Relaxed surfaces of Hf3NiGe3 (C2/m)

Miller indices refer to the conventional cell with roughly a = 9.9 Å, b = 3.9 Å, c = 13.2 Å, beta = 109.8°. A slab's termination, or an adsorbate's site, needn't be the most stable one. Unless it was free, the lattice is the bulk crystal's, which may come from another functional.

A (001) slab with F added as an adsorbate (FGe18Hf18Ni6), relaxed in r2SCAN with the first 21 atoms held:
43
Lattice="5.8041 4.9374 0 -5.8041 4.9374 0 0 0 25.4918" pbc="T T F"
Ge -3.869 5.564 6.098
Ge 0 5.564 6.098
Ge 3.869 5.564 6.098
Hf -1.935 3.495 6.532
Hf 1.935 3.495 6.532
Hf 0 8.432 6.532
Hf 0 1.403 8.102
Hf -1.935 6.34 8.102
Hf 1.935 6.34 8.102
Ge -3.869 4.202 8.264
Ge 0 4.202 8.264
Ge 3.869 4.202 8.264
Hf -1.935 3.453 9.988
Hf 1.935 3.453 9.988
Hf 0 8.39 9.988
Ni -3.869 5.494 10.248
Ni 0 5.494 10.248
Ni 3.869 5.494 10.248
Ge 0 1.56 10.924
Ge -1.935 6.498 10.924
Ge 1.935 6.498 10.924
Ge -3.869 3.872 12.073
Ge -0.003 3.887 12.069
Ge 3.872 3.887 12.069
Ni 1.935 4.873 12.746
Ni -1.933 4.886 12.758
Ni -0.002 9.823 12.758
Hf -1.909 1.987 13.014
Hf 1.935 1.978 12.965
Hf -0.026 6.925 13.014
Ge 1.935 6.192 14.699
Ge 0.056 1.265 14.761
Ge -1.991 6.203 14.761
Hf -3.869 4.03 14.885
Hf -0.005 4.062 14.89
Hf 3.875 4.062 14.89
Hf -1.94 1.946 16.447
Hf 0.005 6.884 16.447
Hf 1.935 1.899 16.791
Ge 1.935 4.883 16.842
Ge -1.897 4.782 16.875
Ge -0.037 9.72 16.875
F 1.935 2.27 18.657

A (001) slab with F added as an adsorbate (FGe18Hf18Ni6), relaxed in r2SCAN with the first 21 atoms held:
43
Lattice="5.8041 4.9374 0 -5.8041 4.9374 0 0 0 25.4918" pbc="T T F"
Ge -3.869 5.564 6.098
Ge 0 5.564 6.098
Ge 3.869 5.564 6.098
Hf -1.935 3.495 6.532
Hf 1.935 3.495 6.532
Hf 0 8.432 6.532
Hf 0 1.403 8.102
Hf -1.935 6.34 8.102
Hf 1.935 6.34 8.102
Ge -3.869 4.202 8.264
Ge 0 4.202 8.264
Ge 3.869 4.202 8.264
Hf -1.935 3.453 9.988
Hf 1.935 3.453 9.988
Hf 0 8.39 9.988
Ni -3.869 5.494 10.248
Ni 0 5.494 10.248
Ni 3.869 5.494 10.248
Ge 0 1.56 10.924
Ge -1.935 6.498 10.924
Ge 1.935 6.498 10.924
Ge -3.856 3.881 12.071
Ge 0 3.893 12.058
Ge 3.856 3.881 12.071
Ni 0 9.798 12.712
Ni -1.924 4.893 12.789
Ni 1.924 4.893 12.789
Hf -1.933 1.99 12.991
Hf 1.933 1.99 12.991
Hf 0 6.913 13.018
Ge 0 1.209 14.684
Hf 0 4.087 14.838
Ge -1.997 6.234 14.777
Ge 1.997 6.234 14.777
Hf -3.8 4.043 14.886
Hf 3.8 4.043 14.886
Hf 0 6.832 16.474
Hf -1.707 1.962 16.611
Hf 1.707 1.962 16.611
Ge 0 9.527 16.765
Ge -1.993 4.907 16.918
Ge 1.993 4.907 16.918
F 0 2.446 17.891
